Relaxed structures: Fm-3m Al(110) on Cc Cu2SnS3(010)

4 cells of Al(110) on 1 of Cu2SnS3(010), with [1-11] along [100]; the film is strained by −3.7% and −4.1% in the plane and +4.4% along its normal. The learned potential PET-MAD placed the film on the substrate, for up to three pairs of terminations. DFT then relaxed up to 6 Å on each side of the interface, with the rest of the substrate held and the rest of the film rigid, and the same atoms of each slab alone.

The interface (Al36Cu16S24Sn8), relaxed in r2SCAN+rVV10:
84
Lattice="6.6126 0 0 2.2248 6.2501 0 0 0 48" pbc="T T F"
S 4.476 5.657 6.547
S 6.773 2.388 6.603
Sn 4.722 3.402 7.224
Cu 0.351 0.284 7.279
Cu 7.722 3.141 8.549
S 7.672 5.451 8.518
Cu 5.477 6.211 8.543
S 3.245 2.287 8.747
Sn 2.301 6.194 10.428
S 6.593 2.453 10.471
Cu 4.387 3.19 10.526
S 4.591 5.476 10.535
Cu 3.283 0.071 12.432
S 3.483 2.352 12.47
S 7.705 5.59 12.531
Sn 1.195 3.088 12.566
S 4.395 5.463 14.234
Cu 4.472 3.183 14.348
Cu 0.053 0.058 14.377
S 6.589 2.338 14.492
S 3.286 2.465 16.195
Sn 5.614 6.213 16.16
Cu 7.702 3.196 16.294
S 7.902 5.477 16.256
Cu 6.589 0.071 18.164
S 6.789 2.352 18.202
Sn 4.502 3.088 18.299
S 4.399 5.59 18.264
S 7.702 5.463 19.966
Cu 3.36 0.058 20.11
Cu 1.166 3.183 20.081
S 3.283 2.338 20.225
S 6.592 2.465 21.928
Sn 2.308 6.213 21.893
Cu 4.396 3.196 22.027
S 4.595 5.477 21.989
Cu 3.303 0.103 23.869
S 3.46 2.353 23.891
S 7.673 5.592 23.96
Sn 1.165 3.076 24.099
S 4.333 5.462 25.558
Cu 4.475 3.206 25.749
Cu 0.051 0.14 25.772
S 6.564 2.384 26.085
S 3.253 2.389 27.483
S 7.685 5.485 27.476
Sn 5.152 6.062 27.767
Cu 7.727 3.198 28.152
Al 3.556 2.611 29.724
Al 7.99 5.717 29.72
Al 1.223 1.138 29.792
Al 5.819 4.009 29.789
Al 3.518 0.231 31.15
Al 1.365 3.388 31.226
Al 3.542 4.925 31.202
Al 5.688 1.768 31.298
Al 1.323 1.024 32.738
Al 5.747 4.142 32.737
Al 3.526 2.585 32.753
Al 7.952 5.701 32.752
Al 3.517 0.233 34.223
Al 5.742 1.806 34.234
Al 1.325 3.36 34.234
Al 3.545 4.93 34.235
Al 1.326 1.022 35.738
Al 3.536 2.585 35.738
Al 5.745 4.147 35.738
Al 7.955 5.71 35.738
Al 3.528 0.241 37.215
Al 5.737 1.804 37.215
Al 1.334 3.366 37.215
Al 3.543 4.929 37.215
Al 1.326 1.021 38.67
Al 3.535 2.584 38.67
Al 5.745 4.146 38.67
Al 7.954 5.709 38.67
Al 3.526 0.237 40.161
Al 5.735 1.8 40.161
Al 1.332 3.362 40.161
Al 3.541 4.925 40.161
Al 1.324 1.019 41.598
Al 3.533 2.582 41.598
Al 5.742 4.144 41.598
Al 7.952 5.707 41.598

The strained slab of Fm-3m Al(110) alone (Al36), relaxed in r2SCAN+rVV10:
36
Lattice="6.6126 0 0 2.2248 6.2501 0 0 0 25.6" pbc="T T F"
Al 1.321 1.02 6.941
Al 3.529 2.583 6.942
Al 5.741 4.143 6.944
Al 7.95 5.705 6.943
Al 3.522 0.239 8.379
Al 5.731 1.8 8.38
Al 1.328 3.363 8.382
Al 3.537 4.926 8.379
Al 1.323 1.022 9.871
Al 3.532 2.585 9.871
Al 5.74 4.148 9.871
Al 7.95 5.71 9.871
Al 3.524 0.241 11.326
Al 5.734 1.804 11.326
Al 1.33 3.366 11.326
Al 3.54 4.929 11.327
Al 1.323 1.023 12.8
Al 3.532 2.585 12.8
Al 5.741 4.148 12.8
Al 7.951 5.71 12.8
Al 3.524 0.242 14.277
Al 5.733 1.804 14.277
Al 1.33 3.367 14.277
Al 3.539 4.929 14.277
Al 1.322 1.022 15.731
Al 3.531 2.584 15.731
Al 5.741 4.147 15.731
Al 7.95 5.71 15.731
Al 3.522 0.238 17.222
Al 5.731 1.8 17.222
Al 1.328 3.363 17.222
Al 3.537 4.925 17.222
Al 1.32 1.02 18.659
Al 3.529 2.582 18.659
Al 5.738 4.145 18.659
Al 7.948 5.707 18.659

The interface (Al36Cu16S24Sn8), relaxed in r2SCAN+rVV10:
84
Lattice="6.6126 0 0 2.2248 6.2501 0 0 0 50.4" pbc="T T F"
S 7.853 5.85 6.552
Cu 5.997 5.852 7.537
Sn 6.596 0.063 8.632
S 6.681 2.545 8.784
S 4.474 5.455 8.951
Cu 4.704 3.302 9.44
S 7.761 5.602 10.848
Cu 5.567 6.237 10.805
S 3.438 2.267 10.892
Sn 1.182 3.097 10.911
S 4.395 5.463 12.592
Cu 0.053 0.058 12.736
Cu 4.472 3.183 12.707
S 6.589 2.338 12.851
Sn 5.614 6.213 14.519
S 3.286 2.465 14.554
S 7.902 5.477 14.615
Cu 7.702 3.196 14.653
Cu 6.589 0.071 16.523
S 6.789 2.352 16.561
S 4.399 5.59 16.622
Sn 4.502 3.088 16.657
S 7.702 5.463 18.325
Cu 1.166 3.183 18.44
Cu 3.36 0.058 18.469
S 3.283 2.338 18.584
S 6.592 2.465 20.287
S 4.595 5.477 20.348
Sn 2.308 6.213 20.251
Cu 4.396 3.196 20.386
Cu 3.283 0.071 22.256
S 3.483 2.352 22.294
Sn 1.195 3.088 22.39
S 7.705 5.59 22.355
S 4.395 5.463 24.058
Cu 0.053 0.058 24.202
Cu 4.472 3.183 24.173
S 6.585 2.345 24.337
S 3.311 2.464 26.034
Sn 5.595 6.248 25.984
S 7.868 5.452 26.068
Cu 7.713 3.13 26.2
Cu 0.216 0.479 27.445
S 4.341 5.601 27.927
S 6.582 2.56 28.131
Sn 4.124 3.1 28.46
Cu 7.22 2.824 30.293
S 2.053 1.033 30.501
Al 7.731 4.553 32.029
Al 5.52 3.063 32.057
Al 3.307 6.093 32.147
Al 3.386 1.504 32.217
Al 5.542 0.665 33.536
Al 1.101 2.252 33.649
Al 3.322 3.808 33.573
Al 5.551 5.354 33.561
Al 3.336 1.439 35.093
Al 5.507 3.018 35.058
Al 7.737 4.605 35.061
Al 3.341 6.127 35.091
Al 1.112 2.242 36.536
Al 5.543 5.348 36.549
Al 5.527 0.672 36.574
Al 3.321 3.792 36.57
Al 3.32 1.45 38.063
Al 5.529 3.012 38.063
Al 7.739 4.574 38.063
Al 3.335 6.137 38.063
Al 5.521 0.668 39.54
Al 1.118 2.231 39.54
Al 3.328 3.794 39.54
Al 5.537 5.356 39.54
Al 3.32 1.449 40.995
Al 5.529 3.011 40.995
Al 7.738 4.574 40.995
Al 3.335 6.136 40.995
Al 5.519 0.665 42.486
Al 1.116 2.227 42.486
Al 3.325 3.79 42.486
Al 5.535 5.352 42.486
Al 3.317 1.447 43.922
Al 5.527 3.009 43.922
Al 7.736 4.572 43.922
Al 3.333 6.134 43.922
